Relaxed structures from a DFT study of Cl on N's site in GaN (P63mc)

They can include metastable forms, forms that only their symmetry keeps from distorting, and reference structures, such as a clean host or a free molecule. Many lattices were held, and may come from another functional. Learned potentials proposed many of the starting structures, and made any amorphous part.

A supercell with the defect (1 Cl, 36 Ga and 35 N atoms, charge +2), relaxed in r2SCAN:
72
Lattice="-7.9599 2.7574 5.1846 7.9599 -2.7574 5.1846 4.7759 8.2721 5.1846" pbc="T T T"
N 0.002 1.845 1.95
Ga -1.58 0.92 2.58
Ga 1.599 0.959 2.609
N 6.386 -1.847 4.55
N -1.544 0.914 4.539
N 1.615 0.933 4.541
N 4.768 0.924 4.538
N -3.159 3.705 4.539
N 0.003 3.681 4.546
N 3.19 3.674 4.548
Ga 4.805 -0.904 5.12
Ga 0.058 1.85 5.187
Ga 3.194 1.845 5.197
Ga 6.343 1.803 5.188
Ga -1.56 4.638 5.186
Ga 1.6 4.58 5.192
Ga 4.763 4.593 5.197
Ga 3.124 7.349 5.194
Ga -2.853 2.02 5.32
N 4.806 -0.905 7.09
N 0.003 1.841 7.136
N 3.189 1.831 7.146
N 6.37 1.838 7.135
N -4.772 4.598 7.135
N -1.589 4.597 7.132
N 1.595 4.59 7.139
N 4.77 4.597 7.137
N -0.001 7.319 7.091
N 3.173 7.355 7.143
N -3.164 1.846 7.179
N 7.958 4.574 7.176
N 6.344 7.364 7.181
Ga -1.559 0.902 7.8
Ga 1.595 0.929 7.767
Ga 4.781 0.923 7.766
Ga 7.963 0.926 7.78
Ga -3.184 3.712 7.792
Ga 0.002 3.682 7.772
Ga 3.182 3.67 7.776
Ga 6.333 3.664 7.792
Ga 9.579 3.654 7.793
Ga -4.773 6.435 7.784
Ga -1.598 6.431 7.766
Ga 1.591 6.421 7.767
Ga 4.741 6.414 7.802
Ga 7.958 6.434 7.768
N 1.578 0.957 9.726
N -0.004 3.7 9.723
N 3.203 3.655 9.725
N 6.348 3.688 9.723
N 9.544 3.655 9.725
N -1.618 6.409 9.724
N 1.614 6.398 9.725
N 4.752 6.427 9.734
N 7.956 6.433 9.736
N -3.229 9.191 9.726
Cl 0 9.193 9.697
Ga 7.952 4.557 10.306
Ga 6.327 7.373 10.306
Ga 3.195 1.837 10.38
Ga -0.02 1.892 10.373
Ga 1.626 4.541 10.369
Ga 4.767 4.595 10.382
Ga 3.181 7.351 10.386
Ga -0.001 6.978 10.502
Ga -1.92 10.299 10.506
N 1.597 4.589 12.316
N 4.778 4.597 12.332
N 3.181 7.353 12.326
N 6.338 7.371 12.276
Ga 7.96 6.434 12.497
Ga 4.771 6.43 12.951

A supercell with the defect (1 Cl, 36 Ga and 35 N atoms, charge +2), relaxed in HSE06:
72
Lattice="-7.9599 2.7574 5.1846 7.9599 -2.7574 5.1846 4.7759 8.2721 5.1846" pbc="T T T"
N 0.001 1.845 1.951
Ga -1.581 0.92 2.58
Ga 1.599 0.959 2.609
N 6.386 -1.846 4.55
N -1.545 0.916 4.542
N 1.615 0.934 4.54
N 4.768 0.924 4.538
N -3.158 3.703 4.542
N 0.003 3.682 4.547
N 3.19 3.674 4.549
Ga 4.806 -0.903 5.118
Ga 3.194 1.845 5.196
Ga 6.342 1.802 5.187
Ga 0.059 1.85 5.187
Ga -1.559 4.64 5.185
Ga 1.6 4.58 5.191
Ga 4.763 4.593 5.196
Ga 3.123 7.35 5.193
Ga -2.85 2.022 5.321
N 4.804 -0.906 7.089
N 0.004 1.841 7.136
N 3.189 1.83 7.147
N 6.369 1.837 7.135
N -4.772 4.597 7.136
N -1.589 4.598 7.133
N 1.595 4.59 7.14
N 4.77 4.596 7.138
N -0.001 7.321 7.09
N 3.173 7.355 7.144
N -3.163 1.847 7.178
N 7.958 4.572 7.175
N 6.343 7.365 7.18
Ga -1.558 0.902 7.799
Ga 1.595 0.928 7.766
Ga 4.781 0.922 7.766
Ga 7.963 0.926 7.78
Ga -3.183 3.712 7.792
Ga 0.002 3.682 7.771
Ga 3.182 3.67 7.776
Ga 6.332 3.664 7.792
Ga 9.579 3.653 7.793
Ga -4.773 6.435 7.784
Ga -1.597 6.432 7.766
Ga 1.591 6.421 7.766
Ga 4.74 6.414 7.802
Ga 7.958 6.434 7.765
N 1.577 0.955 9.729
N -0.004 3.7 9.725
N 3.203 3.655 9.726
N 6.349 3.688 9.723
N 9.544 3.656 9.725
N -1.615 6.408 9.727
N 1.612 6.397 9.728
N 4.751 6.428 9.734
N 7.956 6.433 9.736
N -3.228 9.193 9.729
Cl 0 9.193 9.697
Ga 7.951 4.556 10.304
Ga 6.326 7.374 10.304
Ga 3.195 1.836 10.38
Ga -0.021 1.893 10.373
Ga 1.627 4.54 10.368
Ga 4.767 4.595 10.382
Ga 3.18 7.351 10.385
Ga 0 6.974 10.504
Ga -1.923 10.3 10.507
N 1.597 4.589 12.317
N 4.778 4.598 12.333
N 3.181 7.353 12.327
N 6.339 7.37 12.276
Ga 7.96 6.434 12.489
Ga 4.771 6.431 12.95

A supercell with the defect (1 Cl, 36 Ga and 35 N atoms, charge +2), relaxed in PBEsol:
72
Lattice="-7.9599 2.7574 5.1846 7.9599 -2.7574 5.1846 4.7759 8.2721 5.1846" pbc="T T T"
N 0.001 1.845 1.951
Ga -1.581 0.92 2.58
Ga 1.599 0.959 2.61
N 6.386 -1.846 4.549
N -1.543 0.914 4.539
N 1.615 0.934 4.54
N 4.768 0.924 4.538
N -3.159 3.706 4.539
N 0.003 3.682 4.546
N 3.19 3.674 4.548
Ga 4.804 -0.904 5.119
Ga 3.194 1.845 5.197
Ga 6.343 1.802 5.189
Ga 0.058 1.85 5.188
Ga -1.56 4.639 5.187
Ga 1.6 4.58 5.192
Ga 4.763 4.593 5.198
Ga 3.124 7.35 5.194
Ga -2.851 2.021 5.32
N 4.807 -0.905 7.089
N 0.004 1.841 7.136
N 3.189 1.831 7.147
N 6.369 1.837 7.135
N -4.772 4.598 7.136
N -1.589 4.598 7.133
N 1.594 4.59 7.14
N 4.77 4.596 7.137
N -0.001 7.319 7.091
N 3.173 7.355 7.143
N -3.163 1.847 7.179
N 7.959 4.572 7.176
N 6.344 7.365 7.181
Ga -1.558 0.902 7.8
Ga 1.596 0.929 7.767
Ga 4.781 0.922 7.767
Ga 7.963 0.927 7.781
Ga -3.183 3.713 7.793
Ga 0.002 3.682 7.772
Ga 3.182 3.671 7.777
Ga 6.333 3.664 7.793
Ga 9.579 3.653 7.794
Ga -4.773 6.435 7.785
Ga -1.598 6.432 7.767
Ga 1.591 6.421 7.767
Ga 4.741 6.414 7.802
Ga 7.959 6.434 7.762
N 1.578 0.957 9.726
N -0.004 3.7 9.723
N 3.203 3.655 9.725
N 6.348 3.688 9.723
N 9.544 3.655 9.725
N -1.618 6.408 9.724
N 1.615 6.397 9.725
N 4.751 6.427 9.734
N 7.956 6.433 9.732
N -3.23 9.191 9.726
Cl 0 9.193 9.697
Ga 7.951 4.557 10.305
Ga 6.327 7.373 10.305
Ga 3.195 1.836 10.381
Ga -0.021 1.891 10.374
Ga 1.626 4.54 10.37
Ga 4.766 4.595 10.383
Ga 3.18 7.35 10.386
Ga -0.001 6.975 10.502
Ga -1.923 10.299 10.506
N 1.597 4.588 12.317
N 4.778 4.598 12.333
N 3.181 7.353 12.326
N 6.338 7.371 12.276
Ga 7.96 6.435 12.496
Ga 4.772 6.431 12.951

A supercell with the defect (1 Cl, 36 Ga and 35 N atoms, charge +2), relaxed in RPBE:
72
Lattice="-7.9599 2.7574 5.1846 7.9599 -2.7574 5.1846 4.7759 8.2721 5.1846" pbc="T T T"
N 0.002 1.844 1.95
Ga -1.58 0.919 2.58
Ga 1.599 0.959 2.609
N -1.544 0.911 4.537
N 1.616 0.934 4.541
N 4.767 0.924 4.538
N -3.161 3.705 4.538
N 0.002 3.681 4.545
N 3.19 3.674 4.548
N 6.388 -1.847 4.551
Ga 4.806 -0.905 5.12
Ga 0.058 1.849 5.187
Ga 3.194 1.845 5.198
Ga 6.342 1.803 5.188
Ga -1.561 4.639 5.186
Ga 1.599 4.578 5.192
Ga 4.763 4.594 5.197
Ga 3.124 7.348 5.194
Ga -2.85 2.021 5.321
N 4.809 -0.904 7.092
N 0.003 1.841 7.135
N 3.189 1.831 7.147
N 6.37 1.838 7.135
N -4.772 4.598 7.135
N -1.59 4.598 7.132
N 1.595 4.59 7.14
N 4.77 4.597 7.137
N -0.001 7.317 7.093
N 3.174 7.355 7.143
N -3.165 1.845 7.181
N 7.959 4.575 7.178
N 6.346 7.363 7.183
Ga -1.558 0.902 7.8
Ga 1.596 0.929 7.767
Ga 4.781 0.922 7.767
Ga 7.963 0.927 7.78
Ga -3.183 3.712 7.792
Ga 0.002 3.682 7.771
Ga 3.182 3.671 7.776
Ga 6.332 3.665 7.792
Ga 9.579 3.653 7.794
Ga -4.773 6.435 7.785
Ga -1.598 6.432 7.766
Ga 1.592 6.422 7.767
Ga 4.742 6.414 7.803
Ga 7.959 6.434 7.764
N 1.58 0.958 9.724
N -0.004 3.703 9.722
N 3.204 3.654 9.724
N 6.347 3.69 9.723
N 9.544 3.654 9.725
N -1.62 6.411 9.723
N 1.616 6.399 9.724
N 4.751 6.427 9.735
N 7.957 6.433 9.735
N -3.229 9.189 9.724
Cl 0 9.193 9.696
Ga 7.951 4.557 10.306
Ga 6.326 7.373 10.306
Ga 3.195 1.835 10.381
Ga -0.019 1.894 10.373
Ga 1.627 4.541 10.368
Ga 4.766 4.595 10.384
Ga 3.179 7.351 10.387
Ga -0.001 6.974 10.503
Ga -1.923 10.3 10.507
N 1.596 4.589 12.315
N 4.777 4.598 12.333
N 3.181 7.353 12.327
N 6.336 7.372 12.278
Ga 7.96 6.435 12.495
Ga 4.772 6.43 12.951
